Relaxed structures: I4/mmm TiAl3(101) on R-3 Zn2SiO4(11-20)

8 cells of TiAl3(101) on 2 of Zn2SiO4(11-20), with [11-1] along [1-102]; the film is strained by +4.7% and −0.3% in the plane and −1.3% along its normal. The learned potential PET-MAD placed the film on the substrate, for up to three pairs of terminations. DFT then relaxed up to 6 Å on each side of the interface, with the rest of the substrate held and the rest of the film rigid, and the same atoms of each slab alone.

The strained slab of I4/mmm TiAl3(101) alone (96 Al and 32 Ti atoms), relaxed in r2SCAN+rVV10:
128
Lattice="-5.2745 8.6613 0 -11.9447 -8.6613 0 0 0 25.6" pbc="T T F"
Al -6.546 -3.426 6.508
Al -11.511 -2.343 6.508
Al -4.219 -0.178 6.508
Al -9.183 0.905 6.508
Al -14.145 1.986 6.508
Al -1.892 3.07 6.508
Al -6.855 4.152 6.508
Al -4.53 7.401 6.508
Al -11.345 -7.36 7.205
Al -9.019 -4.113 7.206
Al -13.984 -3.03 7.206
Al -6.693 -0.864 7.206
Al -11.656 0.219 7.205
Al -4.365 2.384 7.205
Al -9.329 3.467 7.206
Al -7.003 6.714 7.205
Ti -11.709 -4.653 8.026
Ti -4.418 -2.488 8.026
Ti -9.383 -1.406 8.026
Ti -14.346 -0.323 8.026
Ti -2.091 0.76 8.026
Ti -7.055 1.842 8.026
Ti -12.019 2.925 8.026
Ti -4.728 5.091 8.026
Al -9.522 -6.211 8.993
Al -7.195 -2.963 8.993
Al -12.159 -1.88 8.993
Al -4.869 0.285 8.993
Al -9.833 1.368 8.993
Al -2.542 3.533 8.993
Al -7.506 4.616 8.993
Al -5.179 7.864 8.993
Al -12.277 -6.703 9.789
Al -9.95 -3.455 9.789
Al -14.914 -2.372 9.789
Al -2.659 -1.29 9.789
Al -7.623 -0.207 9.789
Al -12.587 0.876 9.789
Al -5.296 3.041 9.789
Al -10.26 4.124 9.789
Al -7.711 -5.047 10.646
Al -12.675 -3.964 10.646
Al -5.384 -1.799 10.646
Al -10.348 -0.716 10.646
Al -15.312 0.367 10.646
Al -3.057 1.449 10.646
Al -8.021 2.532 10.646
Al -5.694 5.78 10.646
Ti -10.476 -5.532 11.511
Ti -8.149 -2.284 11.511
Ti -13.113 -1.202 11.511
Ti -0.858 -0.119 11.511
Ti -5.822 0.964 11.511
Ti -10.787 2.046 11.511
Ti -3.496 4.212 11.511
Ti -8.46 5.294 11.511
Al -13.236 -6.02 12.369
Al -5.945 -3.855 12.369
Al -10.909 -2.772 12.369
Al -15.874 -1.689 12.369
Al -3.618 -0.607 12.369
Al -8.583 0.476 12.369
Al -13.547 1.559 12.369
Al -6.256 3.724 12.369
Al -11.012 -7.603 13.222
Al -8.685 -4.355 13.222
Al -13.649 -3.272 13.222
Al -6.358 -1.107 13.222
Al -11.322 -0.024 13.222
Al -4.031 2.141 13.222
Al -8.995 3.224 13.222
Al -6.669 6.472 13.222
Al -11.431 -4.855 14.076
Al -4.14 -2.69 14.076
Al -9.104 -1.607 14.076
Al -14.068 -0.524 14.076
Al -1.813 0.558 14.076
Al -6.777 1.641 14.076
Al -11.742 2.724 14.076
Al -4.451 4.889 14.076
Ti -9.246 -6.409 14.926
Ti -6.919 -3.161 14.926
Ti -11.883 -2.078 14.926
Ti -4.592 0.087 14.926
Ti -9.556 1.17 14.926
Ti -2.265 3.335 14.926
Ti -7.229 4.418 14.926
Ti -4.902 7.666 14.926
Al -12.011 -6.895 15.794
Al -9.684 -3.647 15.794
Al -14.648 -2.564 15.794
Al -2.393 -1.482 15.794
Al -7.357 -0.399 15.794
Al -12.321 0.684 15.794
Al -5.03 2.849 15.794
Al -9.994 3.932 15.794
Al -7.444 -5.24 16.59
Al -12.408 -4.157 16.59
Al -5.117 -1.992 16.59
Al -10.081 -0.909 16.59
Al -15.045 0.173 16.59
Al -2.79 1.256 16.59
Al -7.754 2.339 16.59
Al -5.427 5.587 16.59
Al -10.253 -5.689 17.544
Al -7.926 -2.441 17.544
Al -12.891 -1.359 17.544
Al -0.635 -0.276 17.544
Al -5.6 0.807 17.544
Al -10.564 1.89 17.544
Al -3.273 4.055 17.544
Al -8.237 5.138 17.544
Ti -13.012 -6.181 18.322
Ti -5.721 -4.016 18.322
Ti -10.685 -2.933 18.322
Ti -15.649 -1.85 18.322
Ti -3.394 -0.768 18.322
Ti -8.358 0.315 18.322
Ti -13.322 1.398 18.322
Ti -6.031 3.563 18.322
Al -8.384 -4.569 19.074
Al -13.348 -3.486 19.074
Al -6.057 -1.321 19.074
Al -11.021 -0.238 19.074
Al -15.985 0.845 19.074
Al -3.73 1.927 19.074
Al -8.694 3.01 19.074
Al -6.367 6.258 19.074
